Relaxed structures from a DFT study of Cl at the Σ9 (114)[1-10] symmetric tilt grain boundary in fcc Rh

They can include metastable forms and reference structures, such as a clean host or a free molecule. Learned potentials proposed many of the starting structures, and made any amorphous part.

A slab (1 Cl and 216 Rh atoms, net moment 2.9 μB), relaxed in r2SCAN with the first 32 atoms held:
217
Lattice="10.7498 0 0 5.3749 11.4019 0 0 0 37.09" pbc="T T F"
Rh 3.36 7.096 17.914
Rh 6.048 7.096 17.914
Rh 8.735 7.096 17.914
Rh 11.423 7.096 17.914
Rh 2.017 0.627 18.522
Rh 4.704 0.627 18.522
Rh 7.391 0.627 18.522
Rh 10.079 0.627 18.522
Rh 4.704 5.004 19.015
Rh 7.391 5.004 19.015
Rh 10.079 5.004 19.015
Rh 12.767 5.004 19.015
Rh 4.704 8.548 19.587
Rh 7.391 8.548 19.587
Rh 10.079 8.548 19.587
Rh 12.767 8.548 19.587
Rh 3.36 2.859 19.709
Rh 6.048 2.859 19.709
Rh 8.735 2.859 19.709
Rh 11.423 2.859 19.709
Rh 6.048 10.693 20.263
Rh 8.735 10.693 20.263
Rh 11.423 10.693 20.263
Rh 14.11 10.693 20.263
Rh 3.36 6.315 20.772
Rh 6.048 6.315 20.772
Rh 8.735 6.315 20.772
Rh 11.423 6.315 20.772
Rh 2.017 1.376 21.355
Rh 4.704 1.376 21.355
Rh 7.391 1.376 21.355
Rh 10.079 1.376 21.355
Cl 12.767 6.159 4.549
Rh 11.397 5.956 6.45
Rh 6.066 5.947 6.497
Rh 8.719 5.948 6.497
Rh 3.387 5.955 6.45
Rh 3.368 3.239 7.388
Rh 6.052 3.232 7.385
Rh 8.732 3.232 7.385
Rh 11.416 3.239 7.387
Rh 4.706 7.878 7.699
Rh 7.391 7.889 7.703
Rh 10.077 7.878 7.699
Rh 12.766 7.918 7.71
Rh 2.017 0.874 7.961
Rh 4.704 0.887 7.959
Rh 7.392 0.887 7.957
Rh 10.08 0.887 7.959
Rh 4.693 5.326 8.56
Rh 7.392 5.326 8.582
Rh 10.092 5.326 8.56
Rh 12.767 5.329 8.57
Rh 6.049 9.915 8.889
Rh 8.736 9.915 8.889
Rh 11.421 9.923 8.887
Rh 14.113 9.922 8.887
Rh 2.017 2.853 9.569
Rh 4.707 2.86 9.573
Rh 7.392 2.859 9.578
Rh 10.077 2.86 9.573
Rh 6.046 7.311 9.9
Rh 8.738 7.312 9.899
Rh 11.426 7.317 9.893
Rh 14.109 7.317 9.893
Rh 2.017 0.312 10.418
Rh 4.704 0.31 10.417
Rh 7.392 0.31 10.416
Rh 10.08 0.31 10.417
Rh 3.362 4.781 10.801
Rh 6.056 4.772 10.828
Rh 8.729 4.773 10.828
Rh 11.422 4.781 10.801
Rh 4.705 9.21 11.217
Rh 7.393 9.21 11.216
Rh 10.08 9.21 11.217
Rh 12.767 9.211 11.219
Rh 3.361 2.226 11.751
Rh 6.047 2.221 11.753
Rh 8.737 2.221 11.753
Rh 11.423 2.225 11.751
Rh 4.703 6.689 12.119
Rh 7.392 6.693 12.119
Rh 10.081 6.689 12.119
Rh 12.767 6.691 12.118
Rh 6.048 11.08 12.632
Rh 8.735 11.081 12.632
Rh 11.423 11.08 12.633
Rh 14.111 11.08 12.633
Rh 4.699 4.149 13.04
Rh 7.392 4.149 13.041
Rh 10.085 4.149 13.04
Rh 2.017 4.15 13.035
Rh 6.048 8.592 13.502
Rh 8.736 8.592 13.503
Rh 11.423 8.592 13.504
Rh 14.111 8.592 13.504
Rh 2.017 1.558 13.973
Rh 4.704 1.558 13.975
Rh 7.392 1.556 13.978
Rh 10.079 1.558 13.975
Rh 3.359 6.081 14.351
Rh 6.046 6.081 14.353
Rh 8.736 6.081 14.353
Rh 11.424 6.081 14.351
Rh 7.393 10.46 14.944
Rh 10.08 10.46 14.944
Rh 12.767 10.46 14.945
Rh 15.455 10.46 14.944
Rh 3.361 3.477 15.216
Rh 6.05 3.477 15.216
Rh 8.734 3.477 15.215
Rh 11.423 3.476 15.216
Rh 4.704 7.989 15.783
Rh 7.392 7.989 15.783
Rh 10.079 7.989 15.783
Rh 12.766 7.988 15.783
Rh 0.673 0.945 16.233
Rh 3.361 0.945 16.233
Rh 6.048 0.944 16.234
Rh 8.736 0.944 16.234
Rh 4.704 5.368 16.479
Rh 7.391 5.37 16.478
Rh 10.079 5.368 16.479
Rh 12.766 5.368 16.479
Rh 2.017 2.935 17.415
Rh 4.704 2.935 17.416
Rh 7.392 2.935 17.414
Rh 10.08 2.935 17.416
Rh 6.047 9.838 17.38
Rh 8.735 9.838 17.381
Rh 11.422 9.837 17.382
Rh 14.11 9.837 17.383
Rh 2.016 4.138 21.916
Rh 4.703 4.139 21.92
Rh 7.391 4.138 21.916
Rh 10.078 4.139 21.919
Rh 6.048 8.629 21.876
Rh 8.735 8.629 21.876
Rh 11.423 8.629 21.876
Rh 14.11 8.629 21.876
Rh 6.047 11.062 22.809
Rh 8.735 11.062 22.809
Rh 11.422 11.061 22.809
Rh 14.109 11.062 22.809
Rh 4.704 6.648 23.067
Rh 7.391 6.648 23.067
Rh 10.079 6.648 23.067
Rh 12.766 6.647 23.067
Rh 3.36 2.279 23.474
Rh 6.047 2.279 23.473
Rh 8.735 2.279 23.473
Rh 11.422 2.279 23.474
Rh 4.704 9.17 24.077
Rh 7.391 9.17 24.077
Rh 10.079 9.17 24.077
Rh 12.766 9.169 24.077
Rh 3.361 4.753 24.35
Rh 6.048 4.753 24.35
Rh 8.735 4.753 24.35
Rh 11.423 4.753 24.35
Rh 2.016 0.363 24.935
Rh 4.704 0.363 24.935
Rh 7.391 0.363 24.935
Rh 10.079 0.363 24.935
Rh 6.048 7.27 25.341
Rh 8.735 7.27 25.341
Rh 11.422 7.27 25.341
Rh 14.11 7.27 25.341
Rh 2.016 2.875 25.753
Rh 4.704 2.875 25.753
Rh 7.391 2.875 25.753
Rh 10.079 2.875 25.753
Rh 6.047 9.843 26.273
Rh 8.735 9.843 26.273
Rh 11.422 9.843 26.273
Rh 14.11 9.843 26.273
Rh 4.704 5.375 26.63
Rh 7.391 5.375 26.63
Rh 10.078 5.375 26.63
Rh 12.766 5.375 26.63
Rh 0.673 0.959 27.148
Rh 3.36 0.959 27.148
Rh 6.048 0.959 27.148
Rh 8.735 0.959 27.148
Rh 4.703 7.888 27.569
Rh 7.39 7.888 27.569
Rh 10.078 7.888 27.569
Rh 12.765 7.888 27.569
Rh 3.36 3.464 27.984
Rh 6.047 3.464 27.984
Rh 8.735 3.464 27.984
Rh 11.422 3.464 27.984
Rh 7.392 10.46 28.474
Rh 10.079 10.46 28.474
Rh 12.767 10.46 28.474
Rh 15.454 10.46 28.474
Rh 3.36 6.038 28.925
Rh 6.048 6.038 28.925
Rh 8.735 6.038 28.925
Rh 11.423 6.038 28.925
Rh 2.017 1.624 29.427
Rh 4.705 1.624 29.427
Rh 7.392 1.624 29.427
Rh 10.079 1.624 29.427
Rh 6.048 8.569 29.725
Rh 8.736 8.569 29.725
Rh 11.423 8.569 29.725
Rh 14.11 8.569 29.725
Rh 2.017 4.142 30.102
Rh 4.704 4.142 30.102
Rh 7.391 4.142 30.102
Rh 10.079 4.142 30.102
Rh 6.048 11.108 30.59
Rh 8.735 11.108 30.59
Rh 11.423 11.108 30.59
Rh 14.11 11.108 30.59

A slab (1 Cl and 216 Rh atoms, net moment 4.2 μB), relaxed in r2SCAN with the first 32 atoms held:
217
Lattice="10.7498 0 0 5.3749 11.4019 0 0 0 37.09" pbc="T T F"
Rh 3.36 7.096 17.914
Rh 6.048 7.096 17.914
Rh 8.735 7.096 17.914
Rh 11.423 7.096 17.914
Rh 2.017 0.627 18.522
Rh 4.704 0.627 18.522
Rh 7.391 0.627 18.522
Rh 10.079 0.627 18.522
Rh 4.704 5.004 19.015
Rh 7.391 5.004 19.015
Rh 10.079 5.004 19.015
Rh 12.767 5.004 19.015
Rh 4.704 8.548 19.587
Rh 7.391 8.548 19.587
Rh 10.079 8.548 19.587
Rh 12.767 8.548 19.587
Rh 3.36 2.859 19.709
Rh 6.048 2.859 19.709
Rh 8.735 2.859 19.709
Rh 11.423 2.859 19.709
Rh 6.048 10.693 20.263
Rh 8.735 10.693 20.263
Rh 11.423 10.693 20.263
Rh 14.11 10.693 20.263
Rh 3.36 6.315 20.772
Rh 6.048 6.315 20.772
Rh 8.735 6.315 20.772
Rh 11.423 6.315 20.772
Rh 2.017 1.376 21.355
Rh 4.704 1.376 21.355
Rh 7.391 1.376 21.355
Rh 10.079 1.376 21.355
Rh 3.361 5.946 6.499
Rh 6.048 5.946 6.499
Rh 8.736 5.946 6.499
Rh 11.423 5.946 6.499
Rh 3.361 3.239 7.384
Rh 6.048 3.239 7.384
Rh 8.735 3.239 7.384
Rh 11.423 3.239 7.384
Rh 4.704 7.884 7.696
Rh 7.391 7.884 7.696
Rh 10.079 7.884 7.696
Rh 12.766 7.884 7.696
Rh 2.017 0.885 7.955
Rh 4.705 0.885 7.956
Rh 7.392 0.885 7.955
Rh 10.079 0.885 7.956
Rh 4.705 5.326 8.582
Rh 7.392 5.326 8.582
Rh 10.079 5.326 8.582
Rh 12.767 5.326 8.582
Rh 6.048 9.922 8.886
Rh 8.736 9.922 8.886
Rh 11.423 9.922 8.886
Rh 14.111 9.922 8.886
Rh 2.017 2.854 9.573
Rh 4.705 2.854 9.573
Rh 7.392 2.854 9.573
Rh 10.079 2.854 9.573
Rh 6.049 7.319 9.898
Rh 8.736 7.318 9.898
Rh 11.423 7.319 9.898
Rh 14.111 7.319 9.898
Rh 2.017 0.31 10.416
Rh 4.705 0.31 10.415
Rh 7.392 0.31 10.415
Rh 10.079 0.31 10.415
Rh 3.361 4.776 10.811
Rh 6.048 4.776 10.811
Rh 8.736 4.776 10.811
Rh 11.423 4.776 10.811
Rh 4.705 9.212 11.216
Rh 7.393 9.211 11.216
Rh 10.08 9.212 11.216
Rh 12.767 9.212 11.216
Rh 3.361 2.223 11.753
Rh 6.048 2.223 11.753
Rh 8.736 2.223 11.753
Rh 11.423 2.223 11.753
Rh 4.705 6.691 12.119
Rh 7.392 6.691 12.119
Rh 10.079 6.691 12.119
Rh 12.767 6.691 12.119
Rh 6.048 11.081 12.633
Rh 8.735 11.081 12.633
Rh 11.423 11.081 12.633
Rh 14.11 11.081 12.633
Rh 2.017 4.149 13.041
Rh 4.705 4.149 13.041
Rh 7.392 4.149 13.041
Rh 10.08 4.149 13.041
Rh 6.048 8.592 13.503
Rh 8.736 8.592 13.503
Rh 11.423 8.592 13.503
Rh 14.111 8.592 13.503
Rh 2.017 1.558 13.975
Rh 4.704 1.558 13.975
Rh 7.392 1.558 13.975
Rh 10.079 1.558 13.975
Rh 3.36 6.081 14.351
Rh 6.048 6.081 14.351
Rh 8.735 6.081 14.351
Rh 11.422 6.081 14.351
Rh 7.393 10.46 14.944
Rh 10.08 10.46 14.943
Rh 12.767 10.46 14.944
Rh 15.455 10.46 14.944
Rh 3.361 3.476 15.217
Rh 6.048 3.476 15.217
Rh 8.736 3.476 15.217
Rh 11.423 3.476 15.217
Rh 4.704 7.988 15.782
Rh 7.391 7.988 15.782
Rh 10.079 7.988 15.782
Rh 12.766 7.988 15.782
Rh 0.673 0.943 16.234
Rh 3.36 0.943 16.234
Rh 6.048 0.943 16.234
Rh 8.736 0.943 16.234
Rh 4.704 5.368 16.479
Rh 7.391 5.369 16.479
Rh 10.079 5.368 16.479
Rh 12.766 5.369 16.478
Rh 2.017 2.935 17.415
Rh 4.705 2.934 17.415
Rh 7.392 2.934 17.415
Rh 10.079 2.934 17.415
Rh 6.047 9.838 17.38
Rh 8.735 9.838 17.38
Rh 11.422 9.836 17.383
Rh 14.11 9.836 17.383
Rh 2.016 4.138 21.917
Rh 4.703 4.139 21.918
Rh 7.391 4.138 21.916
Rh 10.079 4.139 21.918
Rh 6.048 8.628 21.877
Rh 8.736 8.628 21.877
Rh 11.425 8.627 21.878
Rh 14.108 8.628 21.878
Rh 6.048 11.061 22.808
Rh 8.734 11.061 22.808
Rh 11.421 11.06 22.807
Rh 14.11 11.06 22.807
Rh 4.705 6.647 23.067
Rh 7.391 6.647 23.068
Rh 10.078 6.647 23.067
Rh 12.766 6.646 23.065
Rh 3.36 2.278 23.473
Rh 6.048 2.279 23.474
Rh 8.735 2.279 23.474
Rh 11.422 2.278 23.473
Rh 4.71 9.17 24.078
Rh 7.391 9.17 24.081
Rh 10.073 9.17 24.078
Rh 12.766 9.168 24.075
Rh 3.361 4.752 24.349
Rh 11.423 4.752 24.349
Rh 6.048 4.753 24.352
Rh 8.735 4.753 24.352
Rh 2.017 0.363 24.935
Rh 4.704 0.362 24.934
Rh 7.392 0.367 24.933
Rh 10.079 0.362 24.933
Rh 6.049 7.272 25.343
Rh 8.734 7.272 25.343
Rh 11.421 7.269 25.34
Rh 14.111 7.269 25.34
Rh 2.017 2.874 25.752
Rh 4.704 2.874 25.753
Rh 7.391 2.874 25.756
Rh 10.078 2.874 25.753
Rh 6.046 9.849 26.281
Rh 8.736 9.849 26.281
Rh 11.43 9.84 26.256
Rh 14.102 9.84 26.256
Rh 4.703 5.374 26.629
Rh 7.391 5.374 26.631
Rh 10.079 5.374 26.629
Rh 12.766 5.374 26.628
Rh 0.672 0.957 27.149
Rh 3.361 0.957 27.149
Rh 6.046 0.953 27.146
Rh 8.736 0.953 27.146
Rh 4.701 7.893 27.567
Rh 7.39 7.89 27.572
Rh 10.08 7.894 27.567
Rh 12.765 7.892 27.562
Rh 3.359 3.464 27.985
Rh 6.046 3.463 27.987
Rh 8.737 3.463 27.987
Rh 11.423 3.464 27.985
Rh 7.392 10.466 28.489
Rh 10.069 10.466 28.495
Rh 12.767 10.462 28.471
Rh 15.464 10.466 28.495
Rh 3.362 6.041 28.92
Rh 6.047 6.039 28.924
Rh 8.736 6.039 28.924
Rh 11.421 6.041 28.921
Rh 2.017 1.634 29.401
Rh 4.705 1.62 29.417
Rh 7.392 1.627 29.42
Rh 10.079 1.619 29.417
Rh 6.041 8.565 29.72
Rh 8.743 8.565 29.72
Rh 11.429 8.566 29.723
Rh 14.104 8.566 29.723
Rh 4.703 4.145 30.104
Rh 7.391 4.145 30.102
Rh 10.08 4.145 30.104
Rh 2.017 4.155 30.102
Rh 6.009 11.103 30.649
Rh 8.774 11.104 30.649
Rh 11.439 11.105 30.59
Rh 14.094 11.105 30.59
Cl 7.391 11.225 32.541

A slab (1 Cl and 215 Rh atoms, net moment 4.2 μB), relaxed in r2SCAN with the first 32 atoms held:
216
Lattice="10.7498 0 0 5.3749 11.4019 0 0 0 37.09" pbc="T T F"
Rh 3.36 7.096 17.914
Rh 6.048 7.096 17.914
Rh 8.735 7.096 17.914
Rh 11.423 7.096 17.914
Rh 2.017 0.627 18.522
Rh 4.704 0.627 18.522
Rh 7.391 0.627 18.522
Rh 10.079 0.627 18.522
Rh 4.704 5.004 19.015
Rh 7.391 5.004 19.015
Rh 10.079 5.004 19.015
Rh 12.767 5.004 19.015
Rh 4.704 8.548 19.587
Rh 7.391 8.548 19.587
Rh 10.079 8.548 19.587
Rh 12.767 8.548 19.587
Rh 3.36 2.859 19.709
Rh 6.048 2.859 19.709
Rh 8.735 2.859 19.709
Rh 11.423 2.859 19.709
Rh 6.048 10.693 20.263
Rh 8.735 10.693 20.263
Rh 11.423 10.693 20.263
Rh 14.11 10.693 20.263
Rh 3.36 6.315 20.772
Rh 6.048 6.315 20.772
Rh 8.735 6.315 20.772
Rh 11.423 6.315 20.772
Rh 2.017 1.376 21.355
Rh 4.704 1.376 21.355
Rh 7.391 1.376 21.355
Rh 10.079 1.376 21.355
Rh 3.361 5.946 6.498
Rh 6.049 5.946 6.498
Rh 8.736 5.946 6.498
Rh 11.424 5.946 6.498
Rh 3.361 3.238 7.383
Rh 6.048 3.238 7.383
Rh 8.736 3.238 7.383
Rh 11.423 3.238 7.383
Rh 4.704 7.884 7.696
Rh 7.392 7.884 7.696
Rh 10.079 7.884 7.696
Rh 12.767 7.884 7.696
Rh 2.018 0.884 7.955
Rh 4.705 0.884 7.955
Rh 7.393 0.884 7.955
Rh 10.08 0.884 7.955
Rh 4.705 5.325 8.582
Rh 7.392 5.325 8.582
Rh 10.08 5.325 8.582
Rh 12.767 5.325 8.582
Rh 6.049 9.921 8.886
Rh 8.736 9.921 8.886
Rh 11.424 9.921 8.886
Rh 14.111 9.922 8.886
Rh 2.017 2.854 9.573
Rh 4.705 2.854 9.573
Rh 7.392 2.854 9.573
Rh 10.08 2.854 9.573
Rh 6.049 7.318 9.898
Rh 8.736 7.318 9.898
Rh 11.424 7.318 9.898
Rh 14.111 7.318 9.898
Rh 2.017 0.309 10.415
Rh 4.704 0.309 10.415
Rh 7.392 0.309 10.415
Rh 10.079 0.309 10.415
Rh 3.361 4.776 10.811
Rh 6.048 4.775 10.811
Rh 8.736 4.775 10.811
Rh 11.423 4.776 10.811
Rh 4.705 9.211 11.216
Rh 7.393 9.211 11.216
Rh 10.08 9.211 11.216
Rh 12.768 9.211 11.216
Rh 3.361 2.222 11.752
Rh 6.048 2.222 11.752
Rh 8.736 2.222 11.752
Rh 11.423 2.222 11.752
Rh 4.705 6.69 12.119
Rh 7.392 6.69 12.119
Rh 10.08 6.69 12.119
Rh 12.767 6.69 12.119
Rh 6.048 11.08 12.632
Rh 8.736 11.08 12.632
Rh 11.423 11.08 12.633
Rh 14.11 11.08 12.633
Rh 2.017 4.149 13.04
Rh 4.705 4.149 13.04
Rh 7.392 4.148 13.04
Rh 10.08 4.149 13.04
Rh 6.049 8.592 13.503
Rh 8.736 8.591 13.503
Rh 11.423 8.592 13.503
Rh 14.111 8.592 13.503
Rh 2.017 1.558 13.975
Rh 4.704 1.558 13.975
Rh 7.392 1.558 13.975
Rh 10.079 1.558 13.975
Rh 3.36 6.08 14.351
Rh 6.048 6.08 14.351
Rh 8.735 6.08 14.351
Rh 11.422 6.08 14.351
Rh 7.393 10.46 14.944
Rh 10.08 10.46 14.943
Rh 12.767 10.459 14.944
Rh 15.455 10.46 14.943
Rh 3.361 3.476 15.217
Rh 6.048 3.476 15.217
Rh 8.736 3.476 15.217
Rh 11.423 3.476 15.217
Rh 4.704 7.988 15.782
Rh 7.392 7.988 15.782
Rh 10.079 7.988 15.782
Rh 12.766 7.987 15.782
Rh 0.673 0.943 16.233
Rh 3.361 0.943 16.233
Rh 6.048 0.942 16.234
Rh 8.736 0.943 16.234
Rh 4.704 5.368 16.478
Rh 7.391 5.368 16.479
Rh 10.079 5.368 16.478
Rh 12.766 5.368 16.478
Rh 2.017 2.934 17.415
Rh 4.705 2.935 17.415
Rh 7.392 2.934 17.414
Rh 10.079 2.935 17.415
Rh 6.047 9.838 17.381
Rh 8.735 9.837 17.38
Rh 11.422 9.836 17.381
Rh 14.11 9.836 17.38
Rh 2.016 4.138 21.921
Rh 4.703 4.139 21.917
Rh 7.391 4.144 21.914
Rh 10.079 4.139 21.918
Rh 6.048 8.628 21.876
Rh 8.736 8.627 21.876
Rh 11.426 8.629 21.877
Rh 14.107 8.629 21.877
Rh 6.049 11.059 22.808
Rh 8.733 11.059 22.808
Rh 11.416 11.064 22.812
Rh 14.115 11.064 22.812
Rh 4.704 6.645 23.065
Rh 10.079 6.645 23.065
Rh 12.766 6.645 23.066
Rh 7.391 6.65 23.072
Rh 3.36 2.277 23.476
Rh 6.049 2.285 23.469
Rh 8.733 2.285 23.468
Rh 11.423 2.276 23.476
Rh 4.709 9.161 24.074
Rh 7.391 9.168 24.083
Rh 10.073 9.161 24.074
Rh 12.766 9.167 24.073
Rh 3.359 4.751 24.354
Rh 6.048 4.757 24.353
Rh 8.735 4.757 24.353
Rh 11.425 4.751 24.354
Rh 2.017 0.363 24.938
Rh 4.708 0.362 24.929
Rh 7.392 0.371 24.93
Rh 10.075 0.362 24.928
Rh 11.422 7.268 25.341
Rh 14.11 7.268 25.341
Rh 6.043 7.267 25.351
Rh 8.74 7.267 25.351
Rh 4.706 2.874 25.749
Rh 10.077 2.874 25.75
Rh 2.016 2.871 25.767
Rh 7.391 2.878 25.756
Rh 11.43 9.842 26.25
Rh 14.102 9.842 26.25
Rh 6.049 9.856 26.271
Rh 8.734 9.856 26.271
Rh 4.699 5.371 26.634
Rh 7.391 5.387 26.636
Rh 10.083 5.371 26.634
Rh 12.766 5.373 26.637
Rh 6.043 0.956 27.134
Rh 8.739 0.956 27.134
Rh 0.689 0.972 27.165
Rh 3.344 0.972 27.164
Rh 4.697 7.899 27.566
Rh 7.39 7.908 27.584
Rh 10.084 7.899 27.566
Rh 12.766 7.891 27.563
Rh 3.352 3.434 27.997
Rh 11.43 3.434 27.997
Rh 6.046 3.462 27.979
Rh 8.737 3.462 27.979
Rh 7.392 10.516 28.478
Rh 10.061 10.474 28.477
Rh 12.766 10.468 28.462
Rh 15.472 10.473 28.477
Rh 3.364 6.046 28.931
Rh 6.048 6.046 28.919
Rh 8.734 6.046 28.92
Rh 11.418 6.046 28.931
Rh 4.713 1.609 29.396
Rh 7.392 1.625 29.424
Rh 10.07 1.608 29.395
Rh 6.046 8.586 29.721
Rh 8.738 8.586 29.721
Rh 11.426 8.579 29.718
Rh 14.107 8.578 29.718
Rh 4.699 4.14 30.082
Rh 7.391 4.15 30.094
Rh 10.084 4.14 30.082
Rh 2.017 4.152 30.051
Rh 11.43 11.095 30.583
Rh 14.102 11.094 30.583
Rh 6.054 11.151 30.589
Rh 8.729 11.151 30.589
Cl 2.016 0.273 32.428

A slab (1 Cl and 216 Rh atoms, net moment 3 μB), relaxed in r2SCAN with the first 32 atoms held:
217
Lattice="10.7498 0 0 5.3749 11.4019 0 0 0 37.09" pbc="T T F"
Rh 3.36 7.096 17.914
Rh 6.048 7.096 17.914
Rh 8.735 7.096 17.914
Rh 11.423 7.096 17.914
Rh 2.017 0.627 18.522
Rh 4.704 0.627 18.522
Rh 7.391 0.627 18.522
Rh 10.079 0.627 18.522
Rh 4.704 5.004 19.015
Rh 7.391 5.004 19.015
Rh 10.079 5.004 19.015
Rh 12.767 5.004 19.015
Rh 4.704 8.548 19.587
Rh 7.391 8.548 19.587
Rh 10.079 8.548 19.587
Rh 12.767 8.548 19.587
Rh 3.36 2.859 19.709
Rh 6.048 2.859 19.709
Rh 8.735 2.859 19.709
Rh 11.423 2.859 19.709
Rh 6.048 10.693 20.263
Rh 8.735 10.693 20.263
Rh 11.423 10.693 20.263
Rh 14.11 10.693 20.263
Rh 3.36 6.315 20.772
Rh 6.048 6.315 20.772
Rh 8.735 6.315 20.772
Rh 11.423 6.315 20.772
Rh 2.017 1.376 21.355
Rh 4.704 1.376 21.355
Rh 7.391 1.376 21.355
Rh 10.079 1.376 21.355
Cl 2.017 4.217 5.355
Rh 3.389 5.974 6.476
Rh 6.069 5.965 6.502
Rh 8.715 5.966 6.503
Rh 11.394 5.975 6.475
Rh 3.386 3.23 7.365
Rh 6.063 3.227 7.383
Rh 8.72 3.227 7.383
Rh 11.397 3.23 7.365
Rh 4.693 7.87 7.693
Rh 7.391 7.899 7.702
Rh 10.09 7.871 7.693
Rh 12.766 7.909 7.694
Rh 2.018 0.842 7.976
Rh 4.709 0.853 7.963
Rh 7.393 0.869 7.96
Rh 10.077 0.852 7.963
Rh 4.713 5.334 8.588
Rh 7.392 5.323 8.587
Rh 10.072 5.333 8.588
Rh 12.767 5.337 8.598
Rh 6.058 9.942 8.891
Rh 8.728 9.941 8.891
Rh 11.419 9.922 8.884
Rh 14.115 9.922 8.884
Rh 4.684 2.856 9.542
Rh 10.1 2.856 9.542
Rh 2.017 2.844 9.561
Rh 7.392 2.849 9.572
Rh 6.047 7.323 9.894
Rh 8.738 7.323 9.894
Rh 11.426 7.322 9.896
Rh 14.108 7.322 9.896
Rh 2.017 0.31 10.434
Rh 4.71 0.312 10.426
Rh 7.392 0.31 10.42
Rh 10.074 0.312 10.426
Rh 3.358 4.774 10.807
Rh 6.046 4.768 10.809
Rh 8.737 4.768 10.809
Rh 11.425 4.774 10.806
Rh 4.704 9.212 11.219
Rh 7.393 9.207 11.22
Rh 10.081 9.212 11.218
Rh 12.767 9.211 11.221
Rh 3.362 2.226 11.75
Rh 6.052 2.22 11.754
Rh 8.732 2.22 11.754
Rh 11.422 2.226 11.75
Rh 4.703 6.69 12.117
Rh 7.392 6.685 12.112
Rh 10.081 6.69 12.117
Rh 12.767 6.691 12.119
Rh 6.047 11.08 12.639
Rh 8.736 11.08 12.639
Rh 11.423 11.081 12.637
Rh 14.11 11.081 12.637
Rh 2.017 4.149 13.037
Rh 4.705 4.149 13.038
Rh 7.392 4.149 13.038
Rh 10.079 4.149 13.038
Rh 6.048 8.59 13.501
Rh 8.736 8.59 13.502
Rh 11.423 8.59 13.505
Rh 14.111 8.591 13.505
Rh 2.017 1.559 13.973
Rh 4.701 1.561 13.973
Rh 7.391 1.557 13.981
Rh 10.082 1.561 13.973
Rh 6.048 6.08 14.35
Rh 8.735 6.08 14.349
Rh 3.36 6.079 14.35
Rh 11.422 6.079 14.35
Rh 7.392 10.459 14.947
Rh 10.08 10.46 14.945
Rh 12.767 10.457 14.949
Rh 15.454 10.459 14.945
Rh 3.36 3.478 15.216
Rh 6.048 3.475 15.218
Rh 8.736 3.475 15.218
Rh 11.423 3.478 15.216
Rh 4.704 7.988 15.783
Rh 7.391 7.986 15.781
Rh 10.079 7.988 15.782
Rh 12.766 7.986 15.782
Rh 0.673 0.944 16.234
Rh 3.361 0.944 16.233
Rh 6.048 0.944 16.232
Rh 8.735 0.944 16.232
Rh 4.704 5.369 16.478
Rh 7.391 5.369 16.477
Rh 10.078 5.369 16.478
Rh 12.766 5.368 16.478
Rh 2.017 2.935 17.415
Rh 4.704 2.934 17.415
Rh 7.392 2.936 17.415
Rh 10.08 2.934 17.415
Rh 6.047 9.837 17.379
Rh 8.735 9.837 17.38
Rh 11.422 9.837 17.384
Rh 14.11 9.837 17.384
Rh 2.016 4.139 21.918
Rh 4.703 4.139 21.918
Rh 7.391 4.139 21.918
Rh 10.078 4.139 21.917
Rh 6.048 8.629 21.876
Rh 8.735 8.629 21.876
Rh 11.423 8.629 21.875
Rh 14.11 8.629 21.876
Rh 6.047 11.062 22.809
Rh 8.735 11.062 22.809
Rh 11.422 11.062 22.809
Rh 14.109 11.062 22.809
Rh 4.704 6.648 23.067
Rh 7.391 6.648 23.067
Rh 10.079 6.648 23.067
Rh 12.766 6.648 23.067
Rh 3.36 2.279 23.474
Rh 6.048 2.279 23.474
Rh 8.735 2.279 23.474
Rh 11.422 2.279 23.474
Rh 4.704 9.17 24.077
Rh 7.391 9.17 24.077
Rh 10.079 9.17 24.077
Rh 12.766 9.17 24.077
Rh 3.361 4.753 24.35
Rh 6.048 4.753 24.35
Rh 8.736 4.753 24.35
Rh 11.423 4.753 24.35
Rh 2.016 0.363 24.935
Rh 4.704 0.363 24.935
Rh 7.391 0.363 24.935
Rh 10.079 0.363 24.935
Rh 6.048 7.27 25.341
Rh 8.735 7.27 25.341
Rh 11.422 7.27 25.341
Rh 14.11 7.27 25.341
Rh 2.016 2.875 25.753
Rh 4.704 2.875 25.753
Rh 7.391 2.875 25.753
Rh 10.079 2.875 25.753
Rh 6.047 9.843 26.273
Rh 8.735 9.843 26.273
Rh 11.422 9.843 26.273
Rh 14.11 9.843 26.273
Rh 4.704 5.375 26.63
Rh 7.391 5.375 26.63
Rh 10.078 5.375 26.63
Rh 12.766 5.375 26.63
Rh 0.673 0.959 27.148
Rh 3.36 0.959 27.148
Rh 6.048 0.959 27.148
Rh 8.735 0.959 27.148
Rh 4.703 7.888 27.569
Rh 7.39 7.888 27.569
Rh 10.078 7.888 27.569
Rh 12.765 7.888 27.569
Rh 3.36 3.464 27.984
Rh 6.047 3.464 27.984
Rh 8.735 3.464 27.984
Rh 11.422 3.464 27.984
Rh 7.392 10.46 28.474
Rh 10.079 10.46 28.474
Rh 12.767 10.46 28.474
Rh 15.454 10.46 28.474
Rh 3.36 6.038 28.925
Rh 6.048 6.038 28.925
Rh 8.735 6.038 28.925
Rh 11.423 6.038 28.925
Rh 2.017 1.624 29.427
Rh 4.705 1.624 29.427
Rh 7.392 1.624 29.427
Rh 10.079 1.624 29.427
Rh 6.048 8.569 29.725
Rh 8.736 8.569 29.725
Rh 11.423 8.569 29.725
Rh 14.11 8.569 29.725
Rh 2.017 4.142 30.102
Rh 4.704 4.142 30.102
Rh 7.391 4.142 30.102
Rh 10.079 4.142 30.102
Rh 6.048 11.108 30.59
Rh 8.735 11.108 30.59
Rh 11.423 11.108 30.59
Rh 14.11 11.108 30.59
